Relaxed structures from a DFT study of Hf(MeCp)2Me(OMe) adsorbed on hydroxylated anatase TiO2(001), with 4.7 terminal OH per nm²

They can include metastable forms and reference structures, such as a clean host or a free molecule. Learned potentials proposed many of the starting structures, and made any amorphous part.

A slab (C14H44HfO157Ti72), relaxed in r2SCAN+rVV10 with the first 126 atoms held:
288
Lattice="16.0162 0 0 0 16.0162 0 0 0 36" pbc="T T F"
H 9.958 5.551 5
H 1.95 13.559 5
H 14.754 0.463 5.51
H 6.746 8.471 5.51
H 10.25 1.409 5.616
H 2.242 9.417 5.616
O 10.219 4.954 5.709
H 6.497 6.484 5.725
O 2.211 12.962 5.709
H 14.505 14.492 5.725
H 12.298 1.502 5.768
O 13.131 2.053 5.821
H 9.249 3.735 5.76
O 5.84 5.739 5.788
O 7.384 7.803 5.818
H 4.29 9.51 5.768
O 5.123 10.061 5.821
H 1.241 11.743 5.76
O 13.848 13.747 5.788
O 15.392 15.811 5.818
O 10.915 0.749 5.883
O 8.667 2.93 5.881
O 2.907 8.757 5.883
O 0.658 10.938 5.881
O 6.492 1.167 6.598
O 1.571 1.506 6.622
O 3.839 3.863 6.621
O 14.852 4.218 6.598
O 1.2 6.479 6.627
O 14.5 9.176 6.598
O 9.579 9.515 6.622
O 11.848 11.871 6.621
O 6.844 12.226 6.598
O 9.208 14.487 6.627
O 12.167 6.858 6.658
O 4.159 14.866 6.658
Ti 13.693 2.987 7.22
Ti 5.073 5.052 7.205
Ti 11.011 5.653 7.233
Ti 5.685 10.995 7.22
Ti 13.081 13.06 7.205
Ti 3.003 13.661 7.233
Ti 0.365 0.361 7.269
Ti 7.715 2.343 7.252
Ti 2.356 7.69 7.28
Ti 8.373 8.369 7.269
Ti 15.723 10.351 7.252
Ti 10.364 15.698 7.28
Ti 5.368 0.027 7.417
Ti 2.706 2.705 7.414
Ti 0.011 5.345 7.405
Ti 13.376 8.035 7.417
Ti 10.714 10.713 7.414
Ti 8.019 13.353 7.405
O 12.133 4.129 7.643
O 9.47 6.822 7.65
O 4.125 12.137 7.643
O 1.462 14.83 7.65
O 6.531 3.824 7.693
O 3.888 6.589 7.657
O 14.539 11.832 7.693
O 11.896 14.597 7.657
O 9.057 1.023 7.778
O 4.028 1.355 7.785
O 14.994 1.624 7.752
O 1.326 3.99 7.78
O 14.694 6.686 7.775
O 1.049 9.031 7.778
O 12.036 9.363 7.785
O 6.986 9.632 7.752
O 9.335 11.998 7.78
O 6.686 14.694 7.775
O 0.06 0.046 9.237
O 10.711 0.019 9.233
O 8.052 2.701 9.218
O 13.377 2.707 9.204
O 5.367 5.364 9.187
O 10.733 5.395 9.197
O 2.703 8.027 9.233
O 8.069 8.054 9.237
O 0.044 10.709 9.218
O 5.369 10.715 9.204
O 2.725 13.403 9.197
O 13.375 13.373 9.187
O 5.392 0.047 9.333
O 2.711 2.708 9.337
O 0.035 5.372 9.328
O 13.4 8.055 9.333
O 10.719 10.716 9.337
O 8.043 13.38 9.328
Ti 6.707 4.029 9.633
Ti 12.032 4.013 9.639
Ti 4.057 6.707 9.639
Ti 9.362 6.693 9.65
Ti 4.024 12.021 9.639
Ti 14.715 12.037 9.633
Ti 1.354 14.701 9.65
Ti 12.065 14.715 9.639
Ti 4.034 1.363 9.728
Ti 9.363 1.35 9.663
Ti 14.718 1.375 9.658
Ti 1.37 4.038 9.727
Ti 14.708 6.693 9.728
Ti 1.355 9.358 9.663
Ti 6.71 9.383 9.658
Ti 12.042 9.371 9.728
Ti 9.378 12.046 9.727
Ti 6.7 14.701 9.728
O 2.705 0.021 10.096
O 8.034 0.018 10.125
O 13.389 0.027 10.058
O 0.03 2.708 10.119
O 5.373 2.7 10.103
O 10.705 2.7 10.059
O 2.707 5.369 10.093
O 8.041 5.367 10.06
O 13.372 5.361 10.093
O 0.026 8.026 10.125
O 5.381 8.035 10.058
O 10.713 8.029 10.096
O 2.697 10.708 10.059
O 8.038 10.716 10.119
O 13.381 10.708 10.103
O 0.033 13.375 10.06
O 5.364 13.369 10.093
O 10.715 13.377 10.093
O 12.053 4.019 11.606
O 9.362 6.696 11.636
O 4.039 12.03 11.611
O 1.355 14.707 11.635
O 4.041 1.36 11.687
O 9.382 1.369 11.693
O 14.706 1.356 11.657
O 1.363 4.032 11.67
O 6.72 4.028 11.679
O 4.045 6.706 11.672
O 14.706 6.697 11.698
O 1.361 9.388 11.693
O 6.701 9.361 11.657
O 12.045 9.368 11.688
O 9.373 12.037 11.668
O 14.719 12.047 11.682
O 6.702 14.702 11.698
O 12.065 14.704 11.672
Ti 2.692 0.015 12.028
Ti 0.02 2.687 12.04
Ti 13.371 5.354 12.031
Ti 10.698 8.018 12.028
Ti 8.026 10.692 12.038
Ti 5.361 13.364 12.028
Ti 13.365 0.019 12.103
Ti 8.057 0.055 12.126
Ti 5.39 2.71 12.126
Ti 10.723 2.705 12.08
Ti 2.712 5.371 12.096
Ti 8.025 5.356 12.099
Ti 5.366 8.019 12.11
Ti 0.045 8.064 12.127
Ti 2.716 10.706 12.082
Ti 13.39 10.72 12.129
Ti 0.023 13.36 12.093
Ti 10.717 13.375 12.097
O 1.378 1.374 12.428
O 14.705 4.02 12.436
O 12.036 6.69 12.424
O 9.378 9.372 12.424
O 6.697 12.03 12.431
O 4.03 14.701 12.42
O 12.057 1.353 12.537
O 9.393 4.047 12.505
O 4.056 4.051 12.539
O 1.363 6.71 12.531
O 6.713 6.697 12.544
O 4.038 9.371 12.525
O 1.387 12.075 12.506
O 12.056 12.054 12.548
O 9.379 14.715 12.533
O 14.75 14.738 12.548
O 6.714 1.357 12.576
O 14.714 9.37 12.581
O 2.689 0.013 13.975
O 0.025 2.682 13.994
O 11.001 2.992 13.973
O 2.406 5.085 13.991
O 13.338 5.324 13.98
O 10.683 8.009 13.978
O 8.038 10.703 13.991
O 2.95 10.975 13.991
O 10.398 13.075 13.991
O 5.325 13.332 13.977
O 13.474 0.112 14.103
O 5.191 2.539 14.067
O 8.189 5.475 14.081
O 15.948 7.9 14.118
O 5.483 8.158 14.074
O 13.185 10.544 14.075
O 0.156 13.473 14.091
O 7.948 15.909 14.117
Ti 1.374 1.365 14.344
Ti 12.046 6.697 14.347
Ti 9.365 9.357 14.339
Ti 6.69 12.027 14.349
Ti 4.042 14.713 14.341
Ti 14.695 4.013 14.357
Ti 12.339 1.678 14.517
Ti 3.709 3.72 14.509
Ti 9.712 4.353 14.47
Ti 1.035 6.368 14.481
Ti 6.994 6.992 14.539
Ti 4.332 9.687 14.504
Ti 11.69 11.709 14.517
Ti 1.699 12.373 14.472
Ti 9.042 14.373 14.485
Ti 15.004 15.016 14.508
Ti 6.4 1.068 14.562
Ti 14.398 9.073 14.562
O 0.19 0.155 15.096
O 2.525 2.494 15.149
O 15.841 5.205 15.122
O 10.861 5.551 15.133
O 13.201 7.844 15.135
O 8.172 8.203 15.122
O 5.554 10.846 15.142
O 7.825 13.217 15.126
O 2.846 13.57 15.131
O 5.203 15.849 15.128
O 13.571 2.829 15.157
O 10.515 10.481 15.172
O 11.371 1.128 15.903
O 9.17 3.316 15.891
O 4.327 4.658 15.878
O 2.103 6.921 15.888
O 3.44 9.116 15.936
O 1.116 11.391 15.925
O 12.27 12.641 15.91
O 10.102 14.915 15.896
H 10.842 0.28 15.971
O 7.068 1.821 15.998
H 7.816 2.475 16.05
H 5.145 5.236 15.974
O 6.323 6.247 16.015
H 2.874 8.29 15.98
O 15.071 9.831 15.996
H 15.81 10.495 16.04
H 13.072 13.233 15.998
O 14.303 14.199 16.022
H 9.834 2.648 16.146
H 2.78 6.259 16.117
H 1.784 10.758 16.238
H 10.765 14.249 16.154
H 14.922 13.879 16.688
H 9.012 6.537 16.762
H 6.442 6.649 16.997
H 8.567 10.508 17.048
H 10.439 8.744 17.339
H 5.949 9.961 17.355
C 9.369 6.822 17.738
C 10.111 7.988 18.039
H 4.564 8.12 18.036
C 8.026 10.454 17.981
C 6.646 10.196 18.145
H 7.711 4.668 18.246
H 4.544 6.354 18.26
O 6.42 7.199 18.278
C 5.027 7.286 18.571
C 9.16 6.089 18.93
H 9.154 3.953 18.952
C 8.447 4.783 19.042
Hf 7.909 8.283 19.153
C 8.577 10.694 19.268
C 10.363 7.985 19.432
C 6.358 10.248 19.525
H 9.605 10.951 19.475
H 4.87 7.409 19.644
H 7.938 4.683 20.001
C 9.775 6.819 19.977
H 10.91 8.737 19.981
H 5.394 10.071 19.979
C 7.548 10.577 20.229
H 9.787 6.531 21.017
C 7.274 7.706 21.229
H 7.206 6.614 21.294
H 6.286 8.113 21.468
C 7.661 10.868 21.687
H 7.454 11.925 21.872
H 7.948 8.027 22.028
H 8.663 10.658 22.063
H 6.949 10.284 22.27

A slab (C14H44HfO157Ti72), relaxed in r2SCAN+rVV10 with the first 126 atoms held:
288
Lattice="16.0162 0 0 0 16.0162 0 0 0 36" pbc="T T F"
H 9.958 5.551 5
H 1.95 13.559 5
H 14.754 0.463 5.51
H 6.746 8.471 5.51
H 10.25 1.409 5.616
H 2.242 9.417 5.616
O 10.219 4.954 5.709
H 6.497 6.484 5.725
O 2.211 12.962 5.709
H 14.505 14.492 5.725
H 12.298 1.502 5.768
O 13.131 2.053 5.821
H 9.249 3.735 5.76
O 5.84 5.739 5.788
O 7.384 7.803 5.818
H 4.29 9.51 5.768
O 5.123 10.061 5.821
H 1.241 11.743 5.76
O 13.848 13.747 5.788
O 15.392 15.811 5.818
O 10.915 0.749 5.883
O 8.667 2.93 5.881
O 2.907 8.757 5.883
O 0.658 10.938 5.881
O 6.492 1.167 6.598
O 1.571 1.506 6.622
O 3.839 3.863 6.621
O 14.852 4.218 6.598
O 1.2 6.479 6.627
O 14.5 9.176 6.598
O 9.579 9.515 6.622
O 11.848 11.871 6.621
O 6.844 12.226 6.598
O 9.208 14.487 6.627
O 12.167 6.858 6.658
O 4.159 14.866 6.658
Ti 13.693 2.987 7.22
Ti 5.073 5.052 7.205
Ti 11.011 5.653 7.233
Ti 5.685 10.995 7.22
Ti 13.081 13.06 7.205
Ti 3.003 13.661 7.233
Ti 0.365 0.361 7.269
Ti 7.715 2.343 7.252
Ti 2.356 7.69 7.28
Ti 8.373 8.369 7.269
Ti 15.723 10.351 7.252
Ti 10.364 15.698 7.28
Ti 5.368 0.027 7.417
Ti 2.706 2.705 7.414
Ti 0.011 5.345 7.405
Ti 13.376 8.035 7.417
Ti 10.714 10.713 7.414
Ti 8.019 13.353 7.405
O 12.133 4.129 7.643
O 9.47 6.822 7.65
O 4.125 12.137 7.643
O 1.462 14.83 7.65
O 6.531 3.824 7.693
O 3.888 6.589 7.657
O 14.539 11.832 7.693
O 11.896 14.597 7.657
O 9.057 1.023 7.778
O 4.028 1.355 7.785
O 14.994 1.624 7.752
O 1.326 3.99 7.78
O 14.694 6.686 7.775
O 1.049 9.031 7.778
O 12.036 9.363 7.785
O 6.986 9.632 7.752
O 9.335 11.998 7.78
O 6.686 14.694 7.775
O 0.06 0.046 9.237
O 10.711 0.019 9.233
O 8.052 2.701 9.218
O 13.377 2.707 9.204
O 5.367 5.364 9.187
O 10.733 5.395 9.197
O 2.703 8.027 9.233
O 8.069 8.054 9.237
O 0.044 10.709 9.218
O 5.369 10.715 9.204
O 2.725 13.403 9.197
O 13.375 13.373 9.187
O 5.392 0.047 9.333
O 2.711 2.708 9.337
O 0.035 5.372 9.328
O 13.4 8.055 9.333
O 10.719 10.716 9.337
O 8.043 13.38 9.328
Ti 6.707 4.029 9.633
Ti 12.032 4.013 9.639
Ti 4.057 6.707 9.639
Ti 9.362 6.693 9.65
Ti 4.024 12.021 9.639
Ti 14.715 12.037 9.633
Ti 1.354 14.701 9.65
Ti 12.065 14.715 9.639
Ti 4.034 1.363 9.728
Ti 9.363 1.35 9.663
Ti 14.718 1.375 9.658
Ti 1.37 4.038 9.727
Ti 14.708 6.693 9.728
Ti 1.355 9.358 9.663
Ti 6.71 9.383 9.658
Ti 12.042 9.371 9.728
Ti 9.378 12.046 9.727
Ti 6.7 14.701 9.728
O 2.705 0.021 10.096
O 8.034 0.018 10.125
O 13.389 0.027 10.058
O 0.03 2.708 10.119
O 5.373 2.7 10.103
O 10.705 2.7 10.059
O 2.707 5.369 10.093
O 8.041 5.367 10.06
O 13.372 5.361 10.093
O 0.026 8.026 10.125
O 5.381 8.035 10.058
O 10.713 8.029 10.096
O 2.697 10.708 10.059
O 8.038 10.716 10.119
O 13.381 10.708 10.103
O 0.033 13.375 10.06
O 5.364 13.369 10.093
O 10.715 13.377 10.093
O 12.047 4.021 11.609
O 9.364 6.697 11.636
O 4.046 12.024 11.607
O 1.354 14.705 11.636
O 4.04 1.359 11.688
O 9.371 1.378 11.693
O 14.709 1.352 11.656
O 1.364 4.03 11.669
O 6.711 4.039 11.682
O 4.058 6.695 11.672
O 14.711 6.693 11.698
O 1.374 9.377 11.693
O 6.698 9.363 11.657
O 12.049 9.367 11.686
O 9.372 12.039 11.67
O 14.729 12.034 11.678
O 6.698 14.705 11.698
O 12.052 14.714 11.672
Ti 2.692 0.009 12.027
Ti 0.018 2.684 12.038
Ti 13.37 5.354 12.029
Ti 10.701 8.022 12.028
Ti 8.029 10.694 12.04
Ti 5.364 13.361 12.031
Ti 13.373 0.013 12.109
Ti 8.054 0.056 12.127
Ti 5.383 2.711 12.129
Ti 10.726 2.698 12.082
Ti 2.71 5.366 12.097
Ti 8.032 5.351 12.094
Ti 5.357 8.027 12.104
Ti 0.05 8.062 12.126
Ti 2.715 10.712 12.081
Ti 13.398 10.717 12.126
Ti 0.017 13.362 12.097
Ti 10.721 13.378 12.096
O 1.373 1.365 12.421
O 14.704 4.02 12.433
O 12.039 6.693 12.421
O 9.386 9.38 12.428
O 6.699 12.028 12.437
O 4.028 14.695 12.423
O 12.047 1.364 12.527
O 4.048 4.045 12.547
O 9.396 4.065 12.508
O 1.372 6.707 12.534
O 6.742 6.729 12.549
O 4.049 9.361 12.538
O 1.388 12.056 12.504
O 12.064 12.059 12.539
O 9.371 14.716 12.531
O 14.721 14.704 12.542
O 6.708 1.362 12.581
O 14.722 9.365 12.576
O 2.679 0.001 13.976
O 0.027 2.69 13.992
O 10.968 2.973 13.99
O 2.392 5.067 13.992
O 13.33 5.319 13.978
O 10.696 8.019 13.974
O 8.031 10.687 13.994
O 2.99 10.997 13.976
O 10.414 13.092 13.991
O 5.328 13.329 13.981
O 13.493 0.153 14.073
O 5.176 2.535 14.075
O 8.164 5.462 14.092
O 15.955 7.9 14.117
O 5.467 8.12 14.102
O 13.196 10.543 14.066
O 0.177 13.477 14.079
O 7.94 15.908 14.118
Ti 1.36 1.346 14.335
Ti 12.049 6.702 14.342
Ti 9.381 9.369 14.344
Ti 4.038 14.703 14.347
Ti 14.696 4.017 14.352
Ti 6.687 12.019 14.357
Ti 12.345 1.68 14.508
Ti 3.681 3.699 14.518
Ti 9.708 4.363 14.472
Ti 1.034 6.364 14.485
Ti 6.995 7.005 14.508
Ti 4.33 9.685 14.519
Ti 11.714 11.723 14.509
Ti 1.704 12.361 14.472
Ti 9.043 14.375 14.48
Ti 15 14.996 14.533
Ti 6.39 1.064 14.562
Ti 14.407 9.074 14.561
O 0.17 0.185 15.114
O 15.833 5.208 15.124
O 10.852 5.563 15.135
O 13.211 7.838 15.129
O 8.197 8.16 15.097
O 10.529 10.498 15.149
O 7.833 13.212 15.121
O 2.849 13.562 15.135
O 5.194 15.85 15.134
O 2.506 2.471 15.17
O 13.566 2.834 15.154
O 5.562 10.836 15.158
O 11.437 1.113 15.935
O 9.132 3.369 15.92
O 4.262 4.628 15.913
O 2.09 6.907 15.898
O 3.367 9.132 15.906
O 1.157 11.332 15.897
O 12.329 12.655 15.882
O 10.111 14.93 15.887
H 10.874 0.285 15.974
O 7.063 1.821 15.997
H 7.805 2.482 16.04
H 5.062 5.221 16
O 6.292 6.19 16.023
H 2.835 8.286 15.973
O 15.075 9.83 15.996
H 15.82 10.486 16.049
H 13.147 13.238 15.965
O 14.315 14.249 16
H 10.787 14.268 16.118
H 9.8 2.725 16.215
H 2.751 6.24 16.159
H 1.821 10.668 16.161
H 6.909 5.879 16.694
H 15.993 2.293 16.759
H 0.908 14.479 16.807
H 14.391 14.663 16.981
H 2.329 0.685 17.331
H 13.51 2.017 17.716
C 15.707 2.369 17.797
C 1.253 14.795 17.778
H 12.426 0.018 17.993
C 1.993 15.968 18.051
C 14.391 2.225 18.307
H 15.604 12.662 18.32
H 12.494 14.275 18.259
O 14.323 15.214 18.256
C 12.929 15.237 18.547
H 1.611 2.839 18.819
C 0.548 2.665 18.883
C 1.025 14.102 18.99
Hf 15.799 0.298 19.129
H 1.008 11.969 19.094
C 0.303 12.804 19.131
C 2.227 16.009 19.447
H 12.766 15.378 19.617
C 14.429 2.407 19.705
H 2.766 0.762 19.98
C 1.628 14.863 20.022
C 15.785 2.655 20.058
H 15.783 12.742 20.079
H 12.46 1.791 20.316
C 13.256 2.472 20.623
H 12.839 3.483 20.62
H 0.128 2.831 21.062
H 1.625 14.61 21.071
C 15.121 15.79 21.203
H 15.146 14.706 21.349
H 14.09 0.099 21.37
H 13.536 2.234 21.649
H 15.721 0.217 22.005

A slab (C14H44HfO157Ti72), relaxed in r2SCAN+rVV10 with the first 126 atoms held:
288
Lattice="16.0162 0 0 0 16.0162 0 0 0 36" pbc="T T F"
H 9.958 5.551 5
H 1.95 13.559 5
H 14.754 0.463 5.51
H 6.746 8.471 5.51
H 10.25 1.409 5.616
H 2.242 9.417 5.616
O 10.219 4.954 5.709
H 6.497 6.484 5.725
O 2.211 12.962 5.709
H 14.505 14.492 5.725
H 12.298 1.502 5.768
O 13.131 2.053 5.821
H 9.249 3.735 5.76
O 5.84 5.739 5.788
O 7.384 7.803 5.818
H 4.29 9.51 5.768
O 5.123 10.061 5.821
H 1.241 11.743 5.76
O 13.848 13.747 5.788
O 15.392 15.811 5.818
O 10.915 0.749 5.883
O 8.667 2.93 5.881
O 2.907 8.757 5.883
O 0.658 10.938 5.881
O 6.492 1.167 6.598
O 1.571 1.506 6.622
O 3.839 3.863 6.621
O 14.852 4.218 6.598
O 1.2 6.479 6.627
O 14.5 9.176 6.598
O 9.579 9.515 6.622
O 11.848 11.871 6.621
O 6.844 12.226 6.598
O 9.208 14.487 6.627
O 12.167 6.858 6.658
O 4.159 14.866 6.658
Ti 13.693 2.987 7.22
Ti 5.073 5.052 7.205
Ti 11.011 5.653 7.233
Ti 5.685 10.995 7.22
Ti 13.081 13.06 7.205
Ti 3.003 13.661 7.233
Ti 0.365 0.361 7.269
Ti 7.715 2.343 7.252
Ti 2.356 7.69 7.28
Ti 8.373 8.369 7.269
Ti 15.723 10.351 7.252
Ti 10.364 15.698 7.28
Ti 5.368 0.027 7.417
Ti 2.706 2.705 7.414
Ti 0.011 5.345 7.405
Ti 13.376 8.035 7.417
Ti 10.714 10.713 7.414
Ti 8.019 13.353 7.405
O 12.133 4.129 7.643
O 9.47 6.822 7.65
O 4.125 12.137 7.643
O 1.462 14.83 7.65
O 6.531 3.824 7.693
O 3.888 6.589 7.657
O 14.539 11.832 7.693
O 11.896 14.597 7.657
O 9.057 1.023 7.778
O 4.028 1.355 7.785
O 14.994 1.624 7.752
O 1.326 3.99 7.78
O 14.694 6.686 7.775
O 1.049 9.031 7.778
O 12.036 9.363 7.785
O 6.986 9.632 7.752
O 9.335 11.998 7.78
O 6.686 14.694 7.775
O 0.06 0.046 9.237
O 10.711 0.019 9.233
O 8.052 2.701 9.218
O 13.377 2.707 9.204
O 5.367 5.364 9.187
O 10.733 5.395 9.197
O 2.703 8.027 9.233
O 8.069 8.054 9.237
O 0.044 10.709 9.218
O 5.369 10.715 9.204
O 2.725 13.403 9.197
O 13.375 13.373 9.187
O 5.392 0.047 9.333
O 2.711 2.708 9.337
O 0.035 5.372 9.328
O 13.4 8.055 9.333
O 10.719 10.716 9.337
O 8.043 13.38 9.328
Ti 6.707 4.029 9.633
Ti 12.032 4.013 9.639
Ti 4.057 6.707 9.639
Ti 9.362 6.693 9.65
Ti 4.024 12.021 9.639
Ti 14.715 12.037 9.633
Ti 1.354 14.701 9.65
Ti 12.065 14.715 9.639
Ti 4.034 1.363 9.728
Ti 9.363 1.35 9.663
Ti 14.718 1.375 9.658
Ti 1.37 4.038 9.727
Ti 14.708 6.693 9.728
Ti 1.355 9.358 9.663
Ti 6.71 9.383 9.658
Ti 12.042 9.371 9.728
Ti 9.378 12.046 9.727
Ti 6.7 14.701 9.728
O 2.705 0.021 10.096
O 8.034 0.018 10.125
O 13.389 0.027 10.058
O 0.03 2.708 10.119
O 5.373 2.7 10.103
O 10.705 2.7 10.059
O 2.707 5.369 10.093
O 8.041 5.367 10.06
O 13.372 5.361 10.093
O 0.026 8.026 10.125
O 5.381 8.035 10.058
O 10.713 8.029 10.096
O 2.697 10.708 10.059
O 8.038 10.716 10.119
O 13.381 10.708 10.103
O 0.033 13.375 10.06
O 5.364 13.369 10.093
O 10.715 13.377 10.093
O 12.05 4.019 11.607
O 9.364 6.698 11.637
O 4.044 12.026 11.605
O 1.349 14.708 11.638
O 14.713 1.35 11.655
O 4.039 1.359 11.687
O 9.373 1.377 11.696
O 1.361 4.032 11.668
O 6.709 4.043 11.68
O 4.057 6.698 11.672
O 14.712 6.69 11.699
O 1.376 9.378 11.692
O 6.699 9.362 11.656
O 12.051 9.36 11.681
O 9.37 12.048 11.684
O 14.725 12.035 11.68
O 6.692 14.704 11.695
O 12.055 14.715 11.672
Ti 2.689 0.011 12.028
Ti 0.019 2.684 12.039
Ti 13.371 5.353 12.03
Ti 10.702 8.02 12.028
Ti 8.031 10.694 12.039
Ti 5.36 13.364 12.03
Ti 13.381 0.01 12.111
Ti 8.049 0.056 12.125
Ti 5.381 2.713 12.126
Ti 10.726 2.698 12.08
Ti 2.709 5.369 12.094
Ti 8.03 5.351 12.094
Ti 5.359 8.027 12.104
Ti 0.051 8.062 12.124
Ti 2.713 10.716 12.081
Ti 13.393 10.712 12.124
Ti 0.015 13.358 12.097
Ti 10.722 13.391 12.11
O 1.379 1.375 12.426
O 14.704 4.017 12.437
O 12.039 6.69 12.423
O 9.391 9.384 12.426
O 6.689 12.022 12.434
O 4.023 14.691 12.424
O 12.052 1.361 12.53
O 4.048 4.052 12.546
O 9.396 4.064 12.506
O 1.374 6.709 12.534
O 6.743 6.73 12.549
O 4.047 9.362 12.539
O 1.39 12.061 12.506
O 12.054 12.054 12.542
O 9.366 14.718 12.534
O 14.723 14.704 12.545
O 6.705 1.373 12.572
O 14.731 9.365 12.57
O 2.684 0.009 13.973
O 0.012 2.673 13.996
O 10.981 2.984 13.981
O 2.382 5.063 13.988
O 13.322 5.308 13.979
O 10.703 8.027 13.977
O 13.164 10.492 14.04
O 8.015 10.672 13.99
O 2.992 11.005 13.976
O 10.488 13.183 14.041
O 5.327 13.329 13.985
O 13.506 0.156 14.077
O 5.173 2.537 14.073
O 8.16 5.457 14.093
O 15.95 7.891 14.116
O 5.467 8.121 14.102
O 0.158 13.455 14.083
O 7.892 15.884 14.089
Ti 1.364 1.354 14.342
Ti 12.046 6.697 14.345
Ti 9.384 9.372 14.342
Ti 6.673 12.006 14.349
Ti 4.03 14.702 14.348
Ti 14.689 4.007 14.357
Ti 12.346 1.677 14.502
Ti 3.684 3.707 14.514
Ti 9.707 4.361 14.468
Ti 1.027 6.356 14.483
Ti 6.998 7.006 14.51
Ti 4.321 9.68 14.515
Ti 11.727 11.726 14.511
Ti 1.698 12.361 14.479
Ti 9.023 14.375 14.493
Ti 15.01 14.989 14.541
Ti 6.377 1.06 14.555
Ti 14.399 9.062 14.553
O 0.196 0.153 15.106
O 15.825 5.198 15.129
O 10.843 5.565 15.139
O 13.215 7.819 15.137
O 8.203 8.157 15.097
O 10.509 10.523 15.146
O 7.85 13.183 15.111
O 2.834 13.573 15.149
O 5.18 15.848 15.139
O 2.509 2.481 15.163
O 13.556 2.834 15.173
O 5.554 10.831 15.16
O 11.401 1.104 15.901
O 9.148 3.337 15.902
O 4.261 4.65 15.9
O 2.086 6.893 15.897
O 3.348 9.124 15.893
O 1.157 11.315 15.893
O 12.478 12.517 15.881
H 10.776 0.32 15.951
O 7.068 1.806 15.986
H 7.814 2.462 16.028
H 5.066 5.236 16
O 6.293 6.207 16.031
H 2.822 8.274 15.966
O 15.058 9.839 15.98
H 15.81 10.488 16.036
H 13.238 13.159 16
O 14.335 14.278 16.043
O 9.835 15.101 15.984
H 9.814 2.67 16.148
H 2.757 6.231 16.143
H 1.816 10.64 16.142
H 6.901 5.928 16.725
H 10.161 14.526 16.69
H 15.447 1.736 16.823
H 14.588 14.65 16.985
H 12.268 14.789 17.211
H 16.008 3.311 17.392
H 0.858 15.145 17.383
C 15.856 2.266 17.683
H 0.821 1.85 17.913
H 12.946 2.555 17.919
H 14.035 12.733 18.348
C 12.054 14.846 18.269
O 15.006 15.21 18.266
H 10.975 0.769 18.429
C 0.397 15.03 18.367
H 12.522 11.878 18.563
H 0.612 14.026 18.746
C 13.527 2.38 18.814
C 14.935 2.192 18.853
C 11.389 15.917 18.916
C 13.185 12.615 19.022
H 0.84 15.758 19.052
C 12.466 13.904 19.249
Hf 13.763 0.046 19.618
H 13.55 12.207 19.964
C 13.041 2.37 20.149
C 15.292 1.988 20.201
C 11.399 15.651 20.305
H 12.014 2.515 20.447
C 12.063 14.417 20.503
H 0.274 1.793 20.564
C 14.125 2.101 21.005
H 10.973 0.257 21.076
H 14.852 14.048 21.248
C 14.794 15.134 21.383
H 12.242 13.94 21.455
H 15.817 15.511 21.482
H 14.085 1.999 22.078
H 14.302 15.307 22.346
